Relaxed structures from a DFT study of interstitial H in amorphous InGaZnO4 of low density (5.53 g/cm³)

They can include metastable forms and reference structures, such as a clean host or a free molecule. Learned potentials proposed many of the starting structures, and made any amorphous part.

A periodic cell (24 Ga, 1 H, 24 In, 96 O and 24 Zn atoms, charge +1), relaxed in r2SCAN:
169
Lattice="13.0894 0 0 0 13.0894 0 0 0 13.0894" pbc="T T T"
In 1.15 0.29 0.037
O 7.679 2.183 0.081
Ga 9.447 2.47 0.088
Ga 4.077 0.842 0.157
Zn 3.686 4.167 0.211
O 9.767 6.92 0.237
O 8.049 9.552 0.169
O 9.595 4.326 0.288
In 9.756 10.833 0.349
O 11.646 12.04 0.328
In 12.994 10.347 0.557
O 4.673 2.512 0.744
O 1.81 3.669 0.738
Zn 11.441 7.648 0.815
O 4.268 10.481 0.781
O 12.958 6.242 0.959
Zn 5.795 11.701 1.017
O 5.352 8.014 1.093
Ga 6.451 2.127 1.332
O 1.459 8.977 1.344
O 2.936 0.079 1.407
Zn 2.578 11.006 1.382
O 10.404 1.859 1.533
O 11.24 9.502 1.539
O 0.137 1.173 1.594
Zn 7.274 8.62 1.593
O 4.206 5.271 1.908
O 6.026 0.412 2
In 9.262 5.681 1.958
O 9.296 12.07 1.973
Ga 1.036 2.676 2.091
Ga 5.594 6.489 2.127
O 7.428 6.669 2.142
O 0.839 11.515 2.085
In 11.235 0.035 2.185
Zn 4.731 9.406 2.427
O 6.548 10.476 2.359
O 12.71 3.718 2.724
O 6.185 3.215 2.838
Zn 4.193 3.45 2.836
Ga 11.022 2.892 2.924
O 10.912 6.863 2.923
In 12.805 5.776 2.983
Ga 8.054 11.318 3.062
Zn 1.616 8.685 3.241
Zn 2.675 0.379 3.307
O 2.424 2.384 3.333
O 9.831 4.196 3.378
O 3.133 9.899 3.356
Zn 3.228 6.116 3.611
O 1.447 6.771 3.637
In 11.075 9.726 3.594
O 4.845 7.298 3.722
O 8.957 9.839 3.653
Ga 5.837 0.224 3.786
Ga 0.359 11.475 3.821
O 11.64 11.735 3.755
O 11.347 1.399 3.972
O 7.387 12.471 4.337
O 4.219 12.74 4.331
O 0.27 9.667 4.426
Ga 6.649 3.154 4.598
O 3.694 4.397 4.582
O 1.606 12.451 4.711
Ga 10.819 6.8 4.827
O 5.756 1.606 5.109
O 8.251 2.401 5.097
O 12.325 5.773 5.095
O 7.4 7.778 5.067
In 3.523 10.902 5.105
Zn 2.267 3.125 5.17
Ga 5.616 8.142 5.199
O 10.557 8.567 5.303
Ga 8.694 9.03 5.284
O 5.369 9.924 5.416
O 6.394 4.732 5.458
O 9.356 6.005 5.477
In 9.426 4 5.572
Zn 1.034 6.304 5.748
Ga 11.371 1.269 5.801
In 8.054 0.507 5.944
Ga 4.623 5.267 5.946
O 2.969 6.566 5.948
H 3.081 7.501 6.189
O 11.038 3.047 6.274
Ga 0.734 9.625 6.297
O 9.998 0.245 6.506
O 1.24 4.293 6.539
O 2.563 9.626 6.5
In 4.542 0.788 6.595
O 2.73 1.837 6.562
In 7.547 6.236 6.576
O 5.437 6.909 6.666
O 8.261 10.079 6.677
O 0.309 7.902 6.758
In 1.386 13.051 6.762
O 12.861 1.226 6.862
Zn 6.455 10.644 6.898
O 3.402 12.162 6.939
O 0.008 11.179 7.008
O 6.472 12.697 7.09
In 12.449 4.005 7.335
O 8.566 4.519 7.605
O 4.306 4.576 7.628
Zn 2.537 3.614 7.812
O 11.627 5.818 8.104
O 8.488 7.346 8.053
Ga 12.216 7.571 8.059
Zn 9.008 9.219 8.26
O 5.351 9.744 8.314
In 3.468 10.601 8.325
Zn 4.462 6.505 8.354
In 11.563 11.198 8.429
Zn 9.633 0.309 8.462
O 11.072 8.973 8.505
O 8.075 1.439 8.613
O 5.027 1.377 8.68
O 9.474 11.345 8.739
Ga 6.586 0.374 8.835
O 1.442 0.134 8.918
In 9.653 5.9 8.898
Zn 12.906 1.23 9.074
Zn 8.07 3.35 9.123
O 12.325 3.076 9.233
Zn 4.891 3.393 9.16
O 11.318 0.139 9.289
O 2.818 6.594 9.317
O 1.84 10.002 9.385
O 3.003 3.08 9.562
O 0.02 7.54 9.738
Zn 1.908 8.207 9.781
Ga 6.011 8.883 9.803
In 3.096 1.056 9.905
O 6.46 4.108 9.898
O 5.59 7.072 9.898
O 7.818 9.188 10.045
O 3.665 12.063 10.021
O 6.662 12.128 10.06
O 9.581 4.249 10.314
O 12.316 10.879 10.369
In 1.185 11.661 10.502
Zn 12.889 5.883 10.597
In 8.5 11.134 10.559
Ga 11.187 3.296 10.667
O 10.261 6.913 10.701
In 11.632 8.869 10.667
Ga 6.205 5.602 10.93
Ga 3.17 6.193 11.075
Ga 5.13 11.676 11.068
O 5.288 9.843 11.216
O 0.153 0.44 11.274
In 11.237 12.987 11.463
O 10.008 9.736 11.56
O 10.536 1.955 11.72
O 12 4.628 11.674
O 7.759 6.183 11.683
O 4.528 5.213 11.813
O 1.474 5.75 11.75
O 2.957 7.939 11.804
In 8.633 8.135 11.822
Ga 9.609 5.502 11.941
O 9.302 12.363 11.949
O 2.808 1.117 11.96
O 12.65 8.551 12.453
O 5.336 12.759 12.534
O 1.467 11.333 12.552
Zn 4.374 8.946 12.69
Zn 0.359 4.569 12.982
In 1.297 7.496 13.056

A periodic cell (24 Ga, 1 H, 24 In, 96 O and 24 Zn atoms, charge +1), relaxed in HSE06:
169
Lattice="13.0894 0 0 0 13.0894 0 0 0 13.0894" pbc="T T T"
In 1.147 0.292 0.03
Ga 4.062 0.849 0.139
O 7.682 2.197 0.108
Ga 9.445 2.476 0.09
Zn 3.706 4.174 0.215
O 9.762 6.912 0.225
O 8.08 9.53 0.173
O 9.595 4.329 0.269
In 9.752 10.831 0.338
O 11.629 12.033 0.33
In 12.976 10.352 0.573
O 4.678 2.506 0.721
O 1.825 3.668 0.746
Zn 11.429 7.642 0.83
O 4.261 10.495 0.796
O 12.979 6.256 0.963
Zn 5.777 11.723 1.022
O 5.352 8.024 1.123
Ga 6.437 2.123 1.336
O 1.437 8.994 1.348
O 2.925 0.089 1.391
Zn 2.556 11.007 1.355
O 10.418 1.857 1.519
O 0.142 1.178 1.575
Zn 7.269 8.611 1.581
O 11.236 9.501 1.559
O 4.218 5.27 1.916
In 9.253 5.657 1.939
O 6.024 0.415 2.007
O 9.302 12.059 1.963
Ga 1.038 2.675 2.085
Ga 5.598 6.491 2.143
O 7.43 6.646 2.127
O 0.832 11.518 2.092
In 11.228 0.035 2.175
O 6.556 10.482 2.345
Zn 4.731 9.433 2.431
O 12.71 3.721 2.709
Ga 11.027 2.89 2.912
O 6.163 3.191 2.854
Zn 4.182 3.461 2.855
O 10.9 6.801 2.887
In 12.817 5.773 2.974
Ga 8.046 11.332 3.049
Zn 1.602 8.691 3.243
Zn 2.668 0.372 3.3
O 2.411 2.382 3.338
O 9.805 4.163 3.362
O 3.139 9.87 3.387
Zn 3.233 6.119 3.624
O 1.451 6.769 3.626
In 11.053 9.766 3.597
O 4.864 7.264 3.747
O 8.952 9.881 3.682
O 11.645 11.748 3.747
Ga 5.817 0.22 3.787
Ga 0.361 11.478 3.826
O 11.343 1.396 3.957
O 7.382 12.488 4.32
O 4.209 12.696 4.289
O 0.266 9.682 4.439
Ga 6.62 3.14 4.614
O 3.683 4.399 4.602
O 1.591 12.459 4.721
Ga 10.799 6.779 4.782
O 5.705 1.597 5.102
O 8.212 2.397 5.134
O 12.328 5.801 5.063
O 7.41 7.765 5.072
In 3.536 10.888 5.112
Zn 2.26 3.117 5.179
Ga 5.627 8.125 5.209
O 10.546 8.546 5.248
Ga 8.692 9.026 5.28
O 5.369 9.902 5.433
O 6.382 4.713 5.48
O 9.358 5.972 5.462
In 9.424 3.973 5.561
Zn 1.027 6.316 5.747
Ga 11.381 1.27 5.783
In 8.063 0.488 5.925
Ga 4.619 5.268 5.96
O 2.967 6.573 5.955
O 11.071 3.061 6.221
H 3.075 7.503 6.196
Ga 0.733 9.636 6.301
O 9.994 0.274 6.495
O 2.556 9.664 6.522
In 4.545 0.802 6.622
O 2.73 1.833 6.569
O 1.217 4.288 6.558
In 7.56 6.214 6.564
O 5.448 6.897 6.671
O 8.258 10.045 6.689
O 0.317 7.914 6.776
In 1.391 13.041 6.765
O 12.856 1.192 6.854
Zn 6.46 10.638 6.908
O 3.416 12.177 6.928
O 13.086 11.17 7.029
O 6.499 12.71 7.088
In 12.432 4.008 7.34
O 8.59 4.506 7.6
O 4.294 4.586 7.64
Zn 2.538 3.61 7.814
O 8.483 7.308 8.049
O 11.626 5.82 8.093
Ga 12.216 7.569 8.06
Zn 9.006 9.179 8.261
O 5.347 9.77 8.336
In 3.479 10.64 8.332
Zn 9.647 0.306 8.449
Zn 4.467 6.512 8.363
In 11.557 11.177 8.44
O 11.063 8.953 8.508
O 5.052 1.382 8.669
O 8.097 1.441 8.651
O 9.483 11.344 8.721
Ga 6.609 0.383 8.833
O 1.44 0.119 8.924
In 9.664 5.89 8.89
Zn 12.883 1.208 9.043
Zn 8.071 3.356 9.126
O 12.291 3.055 9.209
Zn 4.894 3.388 9.158
O 11.315 0.11 9.309
O 2.834 6.628 9.344
O 1.899 10.031 9.433
O 3.009 3.051 9.557
O 0.015 7.541 9.739
Zn 1.89 8.226 9.768
Ga 6.012 8.9 9.814
In 3.088 1.044 9.904
O 6.458 4.125 9.893
O 5.59 7.091 9.908
O 7.822 9.191 10.045
O 3.722 12.098 9.993
O 6.697 12.143 10.062
O 9.592 4.264 10.318
O 12.327 10.829 10.344
In 8.523 11.13 10.534
In 1.147 11.657 10.511
Zn 12.943 5.874 10.598
Ga 11.193 3.304 10.67
O 10.246 6.912 10.691
In 11.624 8.849 10.674
Ga 6.202 5.614 10.925
Ga 3.188 6.242 11.099
Ga 5.162 11.697 11.055
O 5.312 9.866 11.23
O 0.134 0.413 11.284
O 10.008 9.734 11.55
In 11.22 13.013 11.479
O 10.528 1.966 11.716
O 12.058 4.603 11.651
O 7.749 6.2 11.683
O 4.535 5.236 11.814
O 1.497 5.783 11.767
O 2.962 7.961 11.847
In 8.645 8.138 11.815
O 2.789 1.104 11.948
Ga 9.576 5.511 11.93
O 9.309 12.342 11.935
O 12.637 8.562 12.462
O 5.326 12.771 12.528
O 1.437 11.338 12.555
Zn 4.391 8.969 12.701
Zn 0.387 4.586 12.988
In 1.286 7.526 13.059

A periodic cell (24 Ga, 24 In, 96 O and 24 Zn atoms), relaxed in r2SCAN:
168
Lattice="13.0894 0 0 0 13.0894 0 0 0 13.0894" pbc="T T T"
In 1.121 0.257 0.058
Ga 4.028 0.82 0.13
O 7.678 2.25 0.111
Ga 9.454 2.47 0.087
Zn 3.66 4.104 0.206
O 9.787 6.919 0.237
O 8.019 9.521 0.157
O 9.684 4.317 0.286
In 9.74 10.786 0.331
O 11.614 11.99 0.31
In 13.012 10.296 0.51
O 4.696 2.446 0.673
O 1.816 3.586 0.708
Zn 11.502 7.585 0.799
O 4.287 10.453 0.848
O 13.031 6.198 0.941
O 5.356 7.972 1.018
Zn 5.797 11.68 1.063
Ga 6.422 2.106 1.335
O 1.495 8.923 1.306
O 2.945 0.031 1.421
Zn 2.599 11.021 1.416
O 10.402 1.835 1.523
O 11.256 9.457 1.488
O 0.124 1.134 1.621
Zn 7.256 8.591 1.595
O 4.189 5.251 1.93
In 9.307 5.693 1.949
O 0.819 11.459 2.046
O 9.286 12.042 1.97
O 6.167 0.365 2.055
Ga 1.084 2.623 2.12
Ga 5.583 6.446 2.057
O 7.428 6.629 2.101
In 11.238 0.008 2.17
O 6.568 10.432 2.401
Zn 4.721 9.314 2.452
O 12.741 3.684 2.698
O 6.093 3.184 2.84
Ga 11.053 2.88 2.893
Zn 4.093 3.451 2.902
O 11.015 6.844 2.925
In 12.913 5.729 2.982
Ga 8.087 11.268 3.085
Zn 1.642 8.661 3.214
O 2.508 2.34 3.251
Zn 2.743 0.421 3.37
O 9.898 4.222 3.355
O 3.126 9.906 3.366
In 11.145 9.677 3.546
O 4.885 7.397 3.635
O 9.024 9.783 3.616
Zn 3.302 6.148 3.742
O 1.509 6.775 3.668
O 11.66 11.704 3.733
Ga 5.896 0.178 3.819
Ga 0.381 11.443 3.789
O 11.312 1.377 3.951
O 0.287 9.637 4.41
O 4.283 12.705 4.375
O 7.381 12.31 4.494
Ga 6.615 3.212 4.574
O 3.721 4.415 4.631
O 1.657 12.352 4.693
Ga 10.955 6.759 4.833
O 8.275 2.498 4.968
O 7.475 7.724 4.986
O 12.448 5.725 5.107
In 3.504 10.854 5.141
O 5.894 1.564 5.161
Ga 5.699 8.111 5.157
Ga 8.812 8.919 5.23
O 10.666 8.534 5.277
O 5.377 9.889 5.432
In 9.481 4.035 5.534
O 6.404 4.764 5.469
O 9.457 6.043 5.518
Ga 11.334 1.258 5.774
Zn 1.179 6.356 5.806
Zn 2.632 3.401 5.922
In 7.981 0.718 5.967
Ga 4.629 5.349 6.053
O 3.096 6.601 6.051
O 11.095 3.062 6.219
Zn 6.75 10.962 6.213
Ga 0.723 9.603 6.293
O 2.665 1.596 6.381
O 9.911 0.298 6.474
In 4.512 0.759 6.56
In 7.579 6.224 6.568
O 2.545 9.591 6.575
O 8.325 10.006 6.582
O 5.532 6.953 6.654
In 1.369 13.009 6.722
O 12.793 1.115 6.846
O 0.293 7.892 6.761
O 1.296 4.537 6.941
O 3.415 12.099 6.945
O 13.062 11.14 7.011
O 6.459 12.716 7.062
In 12.456 4.041 7.333
O 4.161 4.163 7.36
Zn 3.739 7.671 7.526
O 8.599 4.49 7.581
O 11.581 5.827 8.07
O 8.472 7.32 8.077
Ga 12.201 7.557 8.056
Zn 8.904 9.202 8.26
Zn 9.572 0.214 8.422
In 3.385 10.672 8.422
In 11.527 11.122 8.448
O 8.03 1.42 8.526
Zn 2.554 4.71 8.47
O 11.041 8.938 8.515
O 4.717 9.098 8.466
O 4.968 1.361 8.653
O 9.405 11.264 8.735
Ga 6.527 0.37 8.815
O 1.398 0.149 8.904
Zn 12.807 1.189 8.933
In 9.651 5.874 8.905
Zn 4.884 3.393 9.008
Zn 8.073 3.335 9.096
O 12.262 3.025 9.185
O 2.836 6.57 9.183
O 11.254 0.071 9.268
O 1.73 10.016 9.419
O 3.029 3.244 9.673
O 0.017 7.506 9.727
O 6.449 4.079 9.838
In 2.994 1.191 9.865
Zn 1.872 8.215 9.874
Ga 5.803 8.734 9.908
O 7.634 9.123 10.025
O 3.637 12.139 10.015
O 6.611 12.124 10.03
O 9.596 4.225 10.316
O 5.363 7.019 10.406
O 12.24 10.853 10.412
In 1.108 11.695 10.51
Zn 13.065 5.839 10.594
In 8.402 11.056 10.557
Ga 11.206 3.271 10.665
O 10.23 6.899 10.705
In 11.589 8.806 10.677
Ga 6.204 5.46 11.024
Ga 3.5 6.349 10.965
Ga 5.083 11.735 11.076
O 5.25 9.919 11.228
O 0.098 0.412 11.302
In 11.187 12.945 11.448
O 9.925 9.675 11.51
O 12.106 4.589 11.616
O 10.516 1.932 11.706
O 1.65 5.769 11.693
O 7.786 6.091 11.695
O 2.962 8.03 11.693
In 8.559 8.082 11.806
O 2.755 1.065 11.935
O 4.535 5.104 11.884
Ga 9.625 5.484 11.94
O 9.249 12.298 11.922
O 12.682 8.492 12.419
O 1.469 11.315 12.539
O 5.331 12.746 12.574
Zn 4.371 8.983 12.689
Zn 0.455 4.548 12.928
In 1.368 7.445 13.009

A periodic cell (24 Ga, 24 In, 96 O and 24 Zn atoms), relaxed in HSE06:
168
Lattice="13.0894 0 0 0 13.0894 0 0 0 13.0894" pbc="T T T"
In 1.122 0.256 0.044
Ga 4.021 0.817 0.111
O 7.685 2.234 0.143
Ga 9.451 2.469 0.093
Zn 3.687 4.104 0.216
O 9.783 6.903 0.226
O 8.053 9.494 0.161
O 9.663 4.316 0.269
In 9.734 10.788 0.319
O 11.597 11.984 0.309
In 12.995 10.302 0.525
O 4.706 2.433 0.643
O 1.831 3.585 0.702
Zn 11.487 7.581 0.82
O 4.278 10.453 0.854
O 13.049 6.21 0.95
O 5.357 7.975 1.043
Zn 5.777 11.688 1.062
Ga 6.409 2.094 1.341
O 1.476 8.937 1.308
O 2.942 0.029 1.402
Zn 2.58 11.02 1.388
O 10.423 1.838 1.512
O 11.253 9.461 1.508
O 0.132 1.139 1.594
Zn 7.254 8.582 1.584
O 4.21 5.245 1.941
In 9.3 5.669 1.934
O 0.811 11.461 2.048
O 9.29 12.034 1.958
O 6.154 0.358 2.061
Ga 1.091 2.623 2.103
Ga 5.589 6.449 2.077
O 7.432 6.608 2.097
In 11.236 0.012 2.155
O 6.573 10.433 2.387
Zn 4.716 9.326 2.456
O 12.752 3.69 2.685
Ga 11.068 2.882 2.884
O 6.075 3.15 2.859
Zn 4.082 3.463 2.932
O 11.004 6.785 2.888
In 12.929 5.728 2.979
Ga 8.078 11.28 3.067
O 2.506 2.332 3.233
Zn 1.627 8.675 3.217
O 9.883 4.195 3.341
Zn 2.742 0.416 3.359
O 3.128 9.896 3.384
In 11.123 9.727 3.549
O 9.018 9.818 3.633
O 1.515 6.781 3.661
O 4.897 7.383 3.655
O 11.665 11.728 3.722
Ga 5.884 0.176 3.822
Zn 3.305 6.157 3.764
Ga 0.383 11.453 3.79
O 11.319 1.382 3.941
O 0.271 9.657 4.413
O 4.277 12.694 4.369
O 7.38 12.321 4.478
Ga 6.605 3.202 4.587
O 3.705 4.419 4.654
O 1.647 12.359 4.701
Ga 10.94 6.748 4.789
O 8.261 2.505 4.999
O 7.477 7.72 4.994
O 12.453 5.758 5.08
In 3.507 10.852 5.145
O 5.889 1.551 5.168
Ga 5.702 8.104 5.172
O 10.653 8.521 5.222
Ga 8.807 8.919 5.22
O 5.376 9.881 5.442
In 9.497 4.019 5.525
O 6.394 4.751 5.482
O 9.459 6.019 5.496
Ga 11.35 1.27 5.76
Zn 1.176 6.376 5.816
In 7.988 0.702 5.939
Zn 2.628 3.408 5.97
Ga 4.627 5.348 6.063
O 3.102 6.606 6.072
O 11.135 3.082 6.187
Zn 6.751 10.951 6.228
Ga 0.708 9.62 6.292
O 2.68 1.591 6.39
O 9.911 0.335 6.463
In 4.519 0.752 6.567
In 7.592 6.207 6.553
O 2.522 9.637 6.573
O 8.321 9.984 6.584
O 5.546 6.94 6.659
In 1.381 13.015 6.723
O 12.796 1.096 6.839
O 0.288 7.911 6.774
O 3.428 12.104 6.943
O 1.277 4.541 6.973
O 13.04 11.139 7.025
O 6.491 12.72 7.057
In 12.445 4.046 7.36
O 4.152 4.178 7.376
O 8.623 4.487 7.574
Zn 3.774 7.627 7.577
O 11.584 5.833 8.079
O 8.469 7.291 8.068
Ga 12.203 7.562 8.066
Zn 8.904 9.174 8.254
Zn 9.585 0.223 8.406
In 3.381 10.678 8.413
Zn 2.554 4.705 8.493
O 11.033 8.928 8.52
O 4.713 9.109 8.477
In 11.518 11.111 8.453
O 4.989 1.354 8.637
O 8.044 1.422 8.555
O 9.412 11.268 8.716
Ga 6.548 0.372 8.81
O 1.4 0.137 8.909
Zn 12.795 1.172 8.922
In 9.657 5.872 8.9
Zn 4.885 3.375 9.009
Zn 8.071 3.342 9.091
O 12.233 3.008 9.179
O 2.837 6.574 9.208
O 11.252 0.055 9.281
O 1.764 10.032 9.451
O 3.031 3.208 9.665
O 0.01 7.519 9.737
O 6.446 4.095 9.828
In 2.998 1.168 9.858
Zn 1.865 8.227 9.902
Ga 5.807 8.748 9.912
O 7.639 9.126 10.02
O 6.639 12.131 10.027
O 3.683 12.151 9.981
O 9.602 4.238 10.317
O 5.358 7.038 10.413
O 12.242 10.826 10.392
In 8.423 11.055 10.528
In 1.077 11.688 10.511
Zn 13.061 5.856 10.614
Ga 11.205 3.277 10.673
O 10.222 6.896 10.697
In 11.584 8.806 10.682
Ga 6.197 5.475 11.01
Ga 3.499 6.37 10.988
Ga 5.107 11.742 11.057
O 5.267 9.93 11.233
O 0.082 0.39 11.306
O 9.923 9.675 11.498
In 11.174 12.962 11.455
O 12.133 4.57 11.609
O 10.507 1.937 11.706
O 1.645 5.804 11.704
O 7.774 6.109 11.684
O 2.959 8.039 11.72
In 8.573 8.083 11.797
O 2.746 1.043 11.918
O 4.536 5.118 11.879
Ga 9.595 5.487 11.931
O 9.257 12.279 11.904
O 12.664 8.504 12.429
O 1.437 11.317 12.537
O 5.322 12.743 12.563
Zn 4.388 8.991 12.693
Zn 0.474 4.565 12.934
In 1.349 7.471 13.014

A periodic cell (24 Ga, 1 H, 24 In, 96 O and 24 Zn atoms, charge +1), relaxed in r2SCAN:
169
Lattice="13.0894 0 0 0 13.0894 0 0 0 13.0894" pbc="T T T"
In 1.133 0.298 0.018
Ga 4.052 0.841 0.122
O 7.664 2.17 0.095
Ga 9.431 2.448 0.096
O 8.069 9.527 0.147
Zn 3.686 4.134 0.244
O 9.782 6.897 0.225
O 9.572 4.305 0.295
In 9.773 10.811 0.336
O 11.662 12.023 0.312
In 13.019 10.325 0.525
O 4.673 2.488 0.716
O 4.265 10.457 0.749
O 1.806 3.642 0.752
Zn 11.453 7.631 0.806
O 12.961 6.222 0.946
Zn 5.788 11.689 0.998
O 5.327 7.984 1.058
Ga 6.425 2.107 1.335
O 1.493 8.941 1.298
O 2.927 0.093 1.404
Zn 2.6 11.043 1.359
O 10.407 1.845 1.53
O 11.262 9.485 1.515
O 0.149 1.154 1.613
Zn 7.257 8.602 1.554
O 4.196 5.245 1.934
O 6.038 0.383 1.994
In 9.264 5.676 1.952
O 9.307 12.052 1.954
Ga 1.049 2.658 2.132
Ga 5.585 6.47 2.111
O 7.419 6.654 2.108
O 0.848 11.475 2.058
In 11.243 0.023 2.175
O 6.554 10.454 2.329
Zn 4.725 9.387 2.391
O 12.703 3.705 2.709
Ga 11.018 2.882 2.921
O 6.127 3.173 2.858
Zn 4.146 3.436 2.898
O 10.92 6.857 2.913
In 12.816 5.761 2.972
Ga 8.059 11.303 3.041
Zn 1.623 8.676 3.201
Zn 2.691 0.41 3.331
O 3.142 9.882 3.334
O 2.425 2.405 3.391
O 9.836 4.198 3.374
Zn 3.229 6.12 3.619
O 1.452 6.768 3.629
In 11.089 9.713 3.571
O 8.973 9.834 3.638
O 4.856 7.287 3.709
O 11.655 11.722 3.738
Ga 5.854 0.2 3.779
Ga 0.372 11.448 3.793
O 11.334 1.388 3.969
O 7.402 12.446 4.331
O 4.235 12.728 4.328
O 0.271 9.64 4.4
Ga 6.652 3.149 4.603
O 3.675 4.416 4.639
O 1.627 12.398 4.686
Ga 10.844 6.798 4.817
O 7.43 7.763 5.026
O 5.825 1.563 5.14
O 8.27 2.416 5.075
O 12.344 5.762 5.076
In 3.518 10.877 5.088
Ga 5.65 8.155 5.16
O 10.576 8.565 5.29
Ga 8.714 9.026 5.266
Zn 2.347 3.163 5.391
O 6.396 4.74 5.444
O 5.382 9.927 5.396
O 9.394 6.009 5.502
In 9.45 4.001 5.571
Zn 1.039 6.323 5.743
Ga 11.354 1.257 5.797
In 8.018 0.528 5.933
Ga 4.641 5.317 5.947
O 2.979 6.611 5.966
H 3.068 7.559 6.18
O 11.07 3.051 6.258
Ga 0.733 9.604 6.274
O 9.963 0.256 6.499
O 2.707 1.658 6.456
O 2.563 9.567 6.473
In 4.531 0.723 6.563
In 7.567 6.237 6.557
O 5.471 6.951 6.645
O 1.281 4.418 6.723
O 8.258 10.042 6.676
In 1.387 13.033 6.729
O 0.293 7.891 6.755
O 12.836 1.187 6.863
Zn 6.457 10.629 6.892
O 3.408 12.087 6.928
O 0.015 11.153 7
O 6.462 12.671 7.096
In 12.463 3.978 7.364
O 8.562 4.501 7.594
O 4.378 4.671 7.654
O 11.609 5.797 8.099
O 8.463 7.325 8.08
Ga 12.201 7.546 8.05
Zn 2.48 4.453 8.25
Zn 9.007 9.198 8.26
O 5.356 9.698 8.304
In 3.469 10.554 8.313
Zn 9.604 0.285 8.449
Zn 4.579 6.575 8.369
In 11.563 11.194 8.414
O 11.07 8.956 8.503
O 8.046 1.425 8.609
O 4.991 1.373 8.662
O 9.47 11.321 8.735
Ga 6.553 0.364 8.831
O 1.435 0.13 8.897
In 9.642 5.872 8.898
Zn 12.885 1.199 9.047
Zn 8.06 3.335 9.117
Zn 4.907 3.371 9.083
O 11.29 0.123 9.282
O 12.32 3.049 9.252
O 2.807 6.385 9.262
O 1.893 9.914 9.417
O 3.022 3.204 9.599
O 0.026 7.5 9.723
In 3.041 1.143 9.85
Zn 1.916 8.101 9.784
Ga 6.016 8.898 9.823
O 6.454 4.105 9.883
O 5.567 7.088 9.956
O 3.621 12.084 9.998
O 7.821 9.181 10.058
O 6.635 12.116 10.054
O 9.574 4.218 10.309
O 12.366 10.876 10.333
In 1.247 11.649 10.476
Zn 12.76 5.9 10.643
In 11.668 8.887 10.644
In 8.486 11.13 10.555
Ga 11.173 3.257 10.674
O 10.312 6.866 10.697
Ga 6.207 5.577 10.943
Ga 5.081 11.688 11.049
Ga 3.152 6.081 11.075
O 5.25 9.854 11.205
O 0.147 0.437 11.255
O 10.031 9.723 11.539
In 11.241 12.969 11.453
O 10.514 1.925 11.726
O 11.959 4.59 11.71
O 1.438 5.705 11.73
O 7.78 6.169 11.651
O 2.951 7.869 11.711
O 4.542 5.189 11.848
In 8.67 8.113 11.807
O 2.789 1.119 11.92
Ga 9.621 5.467 11.941
O 9.305 12.341 11.944
O 12.666 8.525 12.427
O 1.482 11.34 12.534
O 5.312 12.751 12.523
Zn 4.338 8.916 12.653
Zn 0.349 4.526 12.988
In 1.303 7.457 13.027
